Relaxed structures from a DFT study of gaseous EtCOMe; name: 2-butanone

They can include metastable forms and fragments. An ion may have rearranged or come apart. Learned potentials proposed many of the starting structures.

The neutral form of the molecule with SMILES CCC(C)=O (4 C, 8 H and 1 O atoms, singlet), relaxed in ωB97X-D3(BJ):
13
pbc="F F F"
C -1.916 0.198 -0.007
C -0.542 -0.425 -0.21
C 0.611 0.491 0.17
C 2.003 -0.105 0.08
O 0.43 1.634 0.531
H -2.022 1.115 -0.605
H -2.711 -0.504 -0.301
H -2.069 0.477 1.046
H -0.387 -0.722 -1.263
H -0.431 -1.36 0.369
H 2.117 -0.887 0.849
H 2.159 -0.587 -0.898
H 2.758 0.675 0.241

The cation of the molecule with SMILES CCC(C)=O (4 C, 8 H and 1 O atoms, charge +1, doublet), relaxed in ωB97X-D3(BJ):
13
pbc="F F F"
C 1.455 0.159 0.528
C 0.659 -0.756 -0.396
C -0.689 -0.114 -0.81
C -1.62 0.49 0.214
O -0.953 -0.112 -1.984
H 2.396 -0.363 0.764
H 1.719 1.108 0.039
H 0.936 0.36 1.476
H 0.323 -1.685 0.103
H 1.203 -1.027 -1.311
H -1.63 -0.16 1.1
H -2.623 0.635 -0.207
H -1.174 1.463 0.483

The neutral form of the molecule with SMILES C[CH]C(C)=O (4 C, 7 H and 1 O atoms, doublet), relaxed in ωB97X-D3(BJ):
12
pbc="F F F"
C -1.849 -0.223 0.601
C -0.521 0.353 0.283
C 0.542 -0.434 -0.295
C 1.853 0.268 -0.59
O 0.386 -1.627 -0.547
H -1.878 -1.28 0.341
H -2.641 0.305 0.055
H -2.078 -0.105 1.666
H -0.334 1.403 0.488
H 1.71 1.009 -1.382
H 2.219 0.797 0.294
H 2.592 -0.464 -0.913

The cation of the molecule with SMILES C[CH]C(C)=O (4 C, 7 H and 1 O atoms, charge +1, singlet), relaxed in ωB97X-D3(BJ):
12
pbc="F F F"
C -1.854 0.422 0.594
C -0.555 0.652 0.374
C 0.357 -0.357 -0.116
C 1.683 0.009 -0.639
O 0.084 -1.609 -0.116
H -0.773 -1.83 0.288
H -2.338 -0.538 0.427
H -2.508 1.22 0.93
H -0.136 1.644 0.497
H 1.578 0.82 -1.366
H 2.267 0.415 0.197
H 2.197 -0.847 -1.07

The anion of the molecule with SMILES C[CH]C(C)=O (4 C, 7 H and 1 O atoms, charge -1, singlet), relaxed in ωB97X-D3(BJ):
12
pbc="F F F"
C -1.839 -0.125 0.663
C -0.444 0.354 0.371
C 0.434 -0.389 -0.388
C 1.832 0.2 -0.618
O 0.221 -1.525 -0.93
H -1.976 -1.096 0.177
H -2.624 0.55 0.283
H -2.041 -0.261 1.738
H -0.123 1.313 0.773
H 2.005 0.308 -1.695
H 1.972 1.172 -0.133
H 2.584 -0.502 -0.24

The neutral form of the molecule with SMILES [CH2]C(=O)CC (4 C, 7 H and 1 O atoms, doublet), relaxed in ωB97X-D3(BJ):
12
pbc="F F F"
C -2.002 -0.469 -0.557
C -0.691 0.128 -0.603
O -0.392 0.9 -1.509
C 0.291 -0.236 0.5
C 1.636 0.459 0.358
H -2.713 -0.223 -1.335
H -2.288 -1.154 0.233
H -0.179 0.007 1.46
H 0.408 -1.326 0.496
H 2.107 0.203 -0.593
H 2.307 0.167 1.169
H 1.517 1.544 0.379

The cation of the molecule with SMILES [CH2]C(=O)CC (4 C, 7 H and 1 O atoms, charge +1, singlet), relaxed in ωB97X-D3(BJ):
12
pbc="F F F"
C -1.07 -0.298 -0.409
C -1.156 1.049 -0.9
O -1.201 2.105 -1.251
C 0.002 -0.394 0.717
C 1.395 -0.014 0.232
H -0.816 -0.917 -1.28
H -2.081 -0.561 -0.072
H -0.317 0.221 1.561
H -0.035 -1.436 1.042
H 1.712 -0.64 -0.606
H 2.114 -0.15 1.04
H 1.453 1.035 -0.075

The anion of the molecule with SMILES [CH2]C(=O)CC (4 C, 7 H and 1 O atoms, charge -1, singlet), relaxed in ωB97X-D3(BJ):
12
pbc="F F F"
C -1.737 -0.634 -0.775
C -0.87 0.363 -0.373
O -0.814 1.562 -0.788
C 0.164 -0.011 0.709
C 1.59 0.253 0.226
H -2.491 -0.434 -1.532
H -1.687 -1.629 -0.343
H -0.037 0.617 1.586
H 0.05 -1.057 1.012
H 1.835 -0.405 -0.615
H 2.333 0.089 1.017
H 1.664 1.285 -0.125

The neutral form of the molecule with SMILES [CH2]C(C)=O (3 C, 5 H and 1 O atoms, doublet), relaxed in ωB97X-D3(BJ):
9
pbc="F F F"
C -1.398 0.108 -0.135
C -0.085 0.529 0.28
C 1.091 -0.366 -0.053
O 0.064 1.586 0.888
H -2.244 0.742 0.101
H -1.557 -0.819 -0.674
H 2.012 0.1 0.293
H 1.147 -0.538 -1.131
H 0.971 -1.341 0.43

The anion of the molecule with SMILES [CH2]C(C)=O (3 C, 5 H and 1 O atoms, charge -1, singlet), relaxed in ωB97X-D3(BJ):
9
pbc="F F F"
C -1.397 0.026 0.004
C -0.148 0.197 0.569
C 1.067 -0.127 -0.32
O 0.13 0.591 1.743
H -2.293 0.238 0.582
H -1.51 -0.321 -1.019
H 1.695 0.766 -0.405
H 0.788 -0.467 -1.323
H 1.669 -0.902 0.168
